Relaxed structures: amorphous Ge31Sb11Se42.9Te15.1

A learned potential made each cell by melting and quenching, and set its density. DFT then relaxed only the atoms.

A cell of the glass (Ge25Sb8Se34Te12), relaxed in r2SCAN-D3:
79
Lattice="13.4063 0 0 0 13.4063 0 0 0 13.4063" pbc="T T T"
Ge 9.682 1.123 0.051
Te 9.731 3.947 0.39
Te 9.956 10.761 0.38
Sb 6.22 5.296 0.561
Se 12.663 7.624 0.592
Ge 7.797 9.266 0.91
Se 12.238 1.03 1.048
Se 4.055 6.689 1.097
Se 3.202 10.339 1.054
Se 8.774 7.227 1.654
Se 8.375 0.473 2.004
Ge 11.476 3.062 2.091
Sb 1.905 1.94 2.273
Sb 11.35 8.993 2.363
Se 6.498 10.416 2.503
Te 0.216 4.441 2.69
Se 4.019 13.366 2.745
Se 6.614 4.643 3.049
Se 13.291 10.637 3.194
Ge 10.197 0.176 3.687
Se 3.431 3.512 3.734
Ge 7.422 6.803 3.687
Te 1.368 8.652 3.834
Ge 5.583 8.574 3.963
Se 10.424 2.666 4.15
Ge 5.2 1.697 4.155
Se 0.643 0.718 4.286
Ge 8.73 10.547 4.378
Se 11.248 6.241 4.48
Ge 2.663 12.606 4.655
Ge 3.421 10.082 5.094
Ge 12.571 4.251 5.282
Te 8.004 13.061 5.358
Ge 9.079 6.053 5.478
Ge 1.896 2.53 5.68
Se 6.849 9.682 5.882
Se 1.456 5.83 6.198
Se 8.432 3.897 6.429
Ge 0.229 8.01 6.407
Se 10.521 10.148 6.371
Te 3.886 0.765 6.504
Se 5.544 6.67 6.509
Ge 12.676 11.57 6.891
Se 11.32 0.232 7.21
Ge 9.541 12.12 7.302
Te 2.294 9.564 7.483
Se 9.451 7.111 7.656
Ge 6.95 8.137 7.946
Sb 5.066 4.617 7.962
Ge 8.77 4.965 8.523
Ge 1.232 5.235 8.54
Se 0.512 2.944 8.607
Se 4.774 11.427 8.82
Ge 4.4 8.99 9.192
Se 12.304 10.566 9.217
Se 1.568 12.895 9.154
Te 6.718 1.46 9.34
Se 8.756 11.283 9.416
Te 12.949 6.919 9.459
Se 10.321 3.643 9.676
Se 3.3 5.507 9.678
Se 6.786 5.182 9.84
Sb 2.5 1.808 9.876
Ge 6.657 12.315 9.889
Ge 13.122 12.339 10.529
Se 11.525 0.63 10.746
Te 9.504 7.342 11.289
Se 2.849 8.945 11.272
Sb 11.403 5.23 11.453
Sb 11.702 9.069 12.017
Sb 7.1 1.726 12.127
Ge 12.678 2.249 12.158
Ge 2.724 11.412 12.202
Se 1.652 1.685 12.301
Se 6.489 8.889 12.335
Te 6.421 12.431 12.49
Se 0.259 11.479 12.679
Ge 4.246 8.677 13.228
Te 4.828 2.901 13.341

A cell of the glass (Ge25Sb10Se35Te12), relaxed in r2SCAN-D3:
82
Lattice="13.58 0 0 0 13.58 0 0 0 13.58" pbc="T T T"
Se 12.637 7.685 0.271
Se 2.895 0.485 0.405
Sb 6.387 2.23 0.604
Ge 10.667 0.908 0.741
Ge 0.635 3.155 0.944
Sb 13.125 10.196 1.02
Sb 8.968 3.442 1.313
Se 7.26 13.451 1.281
Te 9.361 9.799 1.435
Ge 4.378 11.667 1.393
Ge 0.643 13.456 1.477
Se 2.13 10.034 1.811
Se 12.139 4.101 1.874
Te 7.586 5.909 1.987
Te 2.1 5.7 2.074
Ge 13.096 6.218 2.14
Se 5.575 9.625 2.513
Ge 3.305 1.258 2.596
Ge 9.374 7.548 2.87
Te 11.154 13.022 2.948
Te 5.09 3.051 2.977
Ge 8.668 0.217 3.224
Se 1.079 1.684 3.278
Ge 7.659 10.329 3.382
Se 4.108 12.799 3.652
Se 8.828 2.519 3.774
Ge 11.631 7.096 3.948
Ge 1.835 11.595 3.884
Se 12.572 9.287 3.973
Sb 3.545 7.929 4.064
Se 8.33 8.558 4.845
Se 7.666 12.286 4.798
Se 1.53 6.518 5.225
Se 5.217 6.522 5.516
Sb 10.889 10.659 5.501
Se 3.087 10.119 5.571
Se 3.327 3.087 5.989
Ge 3.315 5.355 6.302
Se 12.65 1.862 6.377
Ge 11.166 6.489 6.434
Se 8.914 5.626 6.537
Te 13.124 11.908 6.614
Te 7.417 2.049 6.725
Sb 0.743 9.276 6.697
Se 2.458 13.23 7.213
Se 12.691 5.327 7.745
Te 11.291 8.824 7.708
Ge 0.871 1.465 7.837
Ge 9.262 3.592 7.844
Te 6.064 11.905 8.117
Ge 11.767 3.116 8.36
Ge 7.669 0.329 8.629
Ge 2.595 3.088 8.598
Ge 8.45 7.975 8.554
Se 2.93 5.459 8.681
Se 5.801 7.848 8.768
Se 2.195 9.365 8.864
Se 9.996 13.491 8.913
Ge 4.067 13.379 8.986
Se 4.696 2.059 9.281
Ge 1.097 12.038 9.761
Se 0.008 0.914 10.074
Ge 8.304 4.149 10.186
Se 9.524 6.342 10.21
Sb 5.579 5.593 10.618
Sb 0.602 8.264 10.606
Se 8.588 9.754 10.666
Sb 5.983 9.437 10.776
Se 7.142 0.949 10.891
Se 3.235 12.449 10.976
Ge 9.513 0.77 11.097
Sb 1.849 2.527 11.198
Se 10.125 3.036 11.544
Te 13.02 10.685 11.686
Te 0.22 4.799 11.79
Te 2.909 8.182 12.182
Ge 8.945 7.758 12.258
Se 6.393 7.321 12.469
Se 4.164 4.286 12.581
Se 10.235 12.763 12.633
Ge 2.345 5.78 13.001
Se 12.938 1.249 13.423

A cell of the glass (Ge24Sb8Se34Te12), relaxed in r2SCAN-D3:
78
Lattice="13.3584 0 0 0 13.3584 0 0 0 13.3584" pbc="T T T"
Se 8.972 5.799 0.25
Te 4.61 10.345 0.256
Se 5.047 0.959 0.473
Ge 6.316 3.064 0.618
Se 10.257 11.09 1.573
Se 12.97 0.449 1.715
Se 0.95 5.277 1.67
Se 4.616 6.488 1.805
Se 11.261 7.791 1.877
Se 7.705 8.433 1.943
Sb 8.577 4.558 2.453
Se 11.084 3.819 2.749
Sb 5.141 9.027 2.711
Ge 10.95 13.056 2.719
Ge 12.271 5.834 2.837
Se 6.572 11.835 2.824
Te 8.854 1.253 2.884
Ge 2.498 6.506 2.984
Ge 8.494 10.408 3.031
Te 1.91 8.999 3.238
Se 2.392 12.495 3.873
Ge 0.374 0.405 3.976
Ge 5.473 5.117 3.966
Sb 12.327 8.984 3.973
Ge 8.44 7.086 4.086
Te 1.005 2.797 4.648
Se 5.268 1.541 4.891
Se 11.856 12.576 4.904
Se 3.149 5.413 4.976
Se 12.568 6.623 5.042
Ge 6.215 12.781 5.047
Se 6.328 7.039 5.243
Te 9.285 9.453 5.294
Sb 9.721 1.811 5.582
Se 8.069 3.671 6.151
Ge 2.762 12.065 6.175
Se 4.95 11.149 6.294
Te 8.402 12.761 6.439
Sb 3.014 8.332 6.687
Ge 6.441 2.065 7.123
Te 1.004 10.42 7.134
Sb 1.288 2.758 7.461
Se 3.024 0.679 7.649
Te 1.527 6.288 7.836
Se 12.748 1.081 8.081
Se 11.737 4.658 8.056
Te 4.819 4.048 8.27
Se 8.715 6.551 8.39
Se 11.954 8.362 8.729
Se 4.281 8.976 8.928
Se 9.28 1.82 9.065
Se 10.723 11.666 9.067
Ge 11.507 2.727 9.325
Ge 7.843 8.699 9.54
Ge 10.719 6.216 9.844
Ge 0.727 7.761 9.8
Sb 1.793 13.215 9.945
Ge 7.392 5.065 10.01
Ge 4.218 6.824 10.219
Ge 2.147 9.814 10.295
Ge 11.213 9.846 10.506
Ge 9.669 13.308 10.489
Ge 4.582 2.809 10.636
Se 4.03 12.282 10.806
Te 1.986 2.455 11.008
Se 6.537 7.193 11.114
Te 7.433 12.165 11.092
Ge 5.613 0.654 11.544
Se 0.182 6.357 11.62
Se 9.403 8.843 11.563
Ge 9.262 4.154 11.827
Sb 11.8 3.004 11.946
Se 12.999 10.329 11.976
Se 11.33 0.463 12.14
Se 5.035 4.424 12.301
Se 8.096 2.188 12.548
Te 3.068 8.318 12.502
Ge 0.275 8.218 13.329

A cell of the glass (Ge24Sb8Se33Te12), relaxed in r2SCAN-D3:
77
Lattice="13.2991 0 0 0 13.2991 0 0 0 13.2991" pbc="T T T"
Se 12.517 7.754 0.298
Sb 4.969 10.323 0.513
Sb 6.328 0.108 0.716
Te 4.509 5.439 0.705
Se 7.545 2.467 0.909
Se 9.042 8.031 1.148
Ge 10.403 0.208 1.188
Te 11.905 11.147 1.441
Te 3.517 1.99 1.546
Ge 10.828 6.627 1.941
Te 5.396 7.827 2.034
Se 7.797 10.979 2.731
Te 2.687 4.971 2.826
Sb 1.831 0.38 3.166
Ge 7.93 2.07 3.229
Se 1.82 9.008 3.522
Se 3.818 12.06 3.64
Se 10.113 2.871 3.832
Ge 3.458 7.237 3.765
Se 11.584 8.614 3.937
Se 6.447 3.814 4.084
Ge 7.543 12.934 4.174
Sb 6.563 9.435 4.513
Se 8.06 7.225 4.62
Ge 0.323 7.739 4.87
Se 9.806 12.534 4.997
Ge 5.219 0.377 5.119
Te 0.553 5.199 5.093
Se 2.075 1.799 5.363
Ge 10.136 7.661 5.567
Ge 10.028 1.449 5.729
Ge 3.87 10.294 5.658
Se 13.26 11.8 5.729
Te 4.449 7.4 6.115
Se 10.826 5.537 6.347
Ge 7.001 3.775 6.377
Ge 0.588 0.544 6.778
Se 7.915 1.615 6.884
Ge 1.607 10.434 6.864
Ge 7.487 10.843 6.917
Se 0.458 8.3 7.187
Ge 8.692 5.361 7.442
Ge 2.04 5.876 7.43
Se 10.12 9.144 7.415
Te 5.045 12.141 7.369
Te 11.803 1.932 7.511
Te 4.822 3.5 7.808
Se 6.525 8.957 8.369
Ge 8.547 7.675 8.469
Se 1.674 0.345 8.902
Se 0.622 4.32 8.884
Se 9.374 3.911 9.231
Ge 1.382 11.277 9.167
Sb 5.685 5.648 9.397
Se 8.741 11.551 9.63
Se 3.423 6.539 10.2
Se 3.307 10.263 10.18
Ge 6.296 10.876 10.236
Te 12.43 10.618 10.343
Ge 2.168 4.514 10.635
Se 9.164 7.492 10.782
Sb 8.477 0.36 11.024
Se 3.539 2.688 11.142
Ge 8.739 5.168 11.121
Se 5.808 0.183 11.482
Se 6.515 4.601 11.643
Sb 12.255 5.974 11.674
Se 6.451 9.201 12.079
Se 11.661 0.86 12.353
Sb 2.373 9.855 12.548
Ge 12.802 12.108 12.477
Se 1.054 4.813 12.733
Ge 1.775 1.988 12.757
Se 1.858 12.415 12.925
Te 10.353 4.34 12.977
Ge 10.527 9.328 13.012
Se 8.624 12.209 13.197

A cell of the glass (Ge25Sb10Se35Te12), relaxed in r2SCAN-D3:
82
Lattice="13.58 0 0 0 13.58 0 0 0 13.58" pbc="T T T"
Te 7.562 8.473 0.026
Se 11.48 8.706 0.034
Sb 5.106 11.529 0.102
Te 13.102 2.145 0.207
Ge 10.853 3.327 0.153
Sb 11.501 13.359 0.304
Ge 7.233 1.679 0.639
Se 3.856 7.107 1.039
Ge 12.223 6.719 1.081
Se 2.312 9.898 1.346
Ge 1.641 12.184 1.316
Se 3.711 13.373 1.29
Se 9.496 1.762 1.44
Se 10.386 5.223 1.469
Ge 9.636 9.138 1.576
Ge 4.808 4.26 1.846
Ge 5.936 7.913 1.973
Se 9.706 11.227 2.475
Se 6.099 1.994 2.752
Ge 2.442 6.747 3.052
Se 5.845 10.06 3.091
Te 6.78 5.712 3.153
Ge 13.458 7.126 3.174
Se 9.685 7.562 3.35
Ge 3.487 10.141 3.432
Te 0.454 12.899 3.512
Se 3.094 4.585 3.855
Ge 0.241 3.242 3.97
Se 13.021 9.32 4.009
Se 11.527 1.996 4.052
Ge 7.831 2.445 4.587
Ge 10.043 3.894 4.721
Se 12.951 5.523 4.788
Se 3.15 8.22 4.797
Ge 2.621 12.053 4.788
Sb 10.497 9.471 4.959
Se 8.181 0.152 5.314
Se 3.903 0.366 5.307
Ge 5.231 5.471 5.469
Se 6.102 3.249 6.055
Ge 12.143 1.434 6.444
Se 0.757 2.707 6.44
Se 7.339 7.327 6.63
Te 12.267 11.628 6.668
Sb 11.011 7.184 6.942
Te 2.501 10.883 7.11
Te 6.574 11.22 7.233
Sb 13.332 8.88 7.316
Te 10.125 3.149 7.412
Ge 8.967 0.723 7.477
Te 1.925 6.45 7.745
Sb 5.318 8.754 7.703
Ge 13.372 4.656 7.783
Sb 4.078 13.148 7.834
Ge 10.73 12.754 8.398
Se 4.006 2.958 8.536
Ge 4.874 5.261 8.916
Ge 7.891 7.01 8.939
Se 1.55 0.436 8.976
Se 7.311 0.778 9.172
Se 10.057 7.823 9.32
Se 7.447 4.723 9.517
Ge 7.133 11.909 9.834
Se 11.943 0.611 9.859
Se 0.35 3.612 10.145
Se 6.293 8.364 10.11
Te 13.329 9.436 10.051
Se 9.682 11.451 10.141
Sb 2.003 7.548 10.334
Ge 2.755 3.326 10.464
Sb 13.24 6.085 11.028
Te 3.955 11.568 10.965
Ge 2.198 13.463 11.119
Se 3.847 5.293 11.249
Sb 9.862 0.398 11.428
Se 10.161 3.438 11.482
Ge 8.17 4.943 11.98
Se 3.019 1.793 12.267
Te 0.308 12.129 12.602
Se 6.403 3.254 12.709
Se 0.431 5.7 13.482
Se 7.286 12.949 13.554

A cell of the glass (Ge25Sb8Se34Te12), relaxed in r2SCAN-D3:
79
Lattice="13.4063 0 0 0 13.4063 0 0 0 13.4063" pbc="T T T"
Se 9.385 1.748 0.203
Te 4.272 9.933 0.24
Se 6.165 0.053 0.969
Ge 3.911 12.446 1.06
Se 1.009 12.317 1.609
Se 9.006 7.836 1.668
Se 6.716 4.476 1.93
Se 0.553 3.135 2.339
Se 12.934 6.902 2.253
Sb 0.847 9.41 2.314
Se 3.247 6.11 2.356
Te 3.991 2.158 3.03
Ge 1.172 5.301 2.987
Ge 8.279 5.962 2.982
Te 12.305 11.273 3.096
Te 10.518 4.497 3.226
Sb 8.033 9.436 3.462
Sb 6.84 1.376 3.609
Ge 4.85 4.747 3.722
Te 10.05 0.547 3.833
Se 4.329 9.584 3.769
Ge 4.275 12.073 3.819
Ge 11.904 6.545 4.611
Ge 0.003 2.709 4.766
Te 10.403 10.039 5.006
Ge 9.655 2.793 5.083
Te 7.363 7.152 5.133
Ge 2.506 1.919 5.24
Se 6.444 12.632 5.167
Se 0.597 5.182 5.345
Se 7.369 3.059 5.625
Se 2.549 12.859 5.631
Ge 3.571 9.038 5.929
Se 1.198 9.321 5.964
Ge 10.03 12.584 6.248
Se 4.227 2.991 6.56
Se 3.87 6.796 6.635
Se 12.453 12.979 6.615
Ge 8.923 8.635 7.041
Ge 4.666 12.907 7.06
Te 10.911 3.287 7.301
Se 4.666 10.381 7.581
Se 10.383 6.805 7.698
Te 7.03 5.173 8.268
Sb 1.449 10.359 8.331
Ge 12.099 1.02 8.498
Te 12.051 10.147 8.649
Se 1.357 2.264 8.794
Ge 8.542 2.946 8.839
Ge 4.341 7.542 8.928
Ge 0.622 6.196 9.023
Sb 3.918 2.745 9.128
Se 8.007 9.412 9.149
Ge 11.966 7.644 9.367
Te 9.783 0.061 9.743
Se 1.978 8.255 9.837
Ge 8.577 7.106 10.066
Se 3.705 5.257 10.181
Se 10.111 4.001 10.644
Ge 6.035 5.158 10.647
Se 5.126 12.81 10.645
Se 1.296 12.263 11.041
Ge 0.903 2.943 11.052
Sb 10.066 10.523 11.127
Se 0.269 5.201 11.289
Sb 5.646 10.22 11.266
Ge 10.591 1.778 11.558
Se 6.487 3.075 11.74
Te 10.73 7.711 11.753
Se 6.84 6.883 12.027
Se 2.926 2.35 12.234
Ge 3.198 13.288 12.18
Ge 7.323 13.315 12.234
Se 12.812 1.655 12.341
Se 7.853 10.705 12.705
Sb 8.485 4.183 12.945
Ge 0.135 11.425 12.946
Se 11.222 11.881 13.115
Se 0.411 9.099 13.17
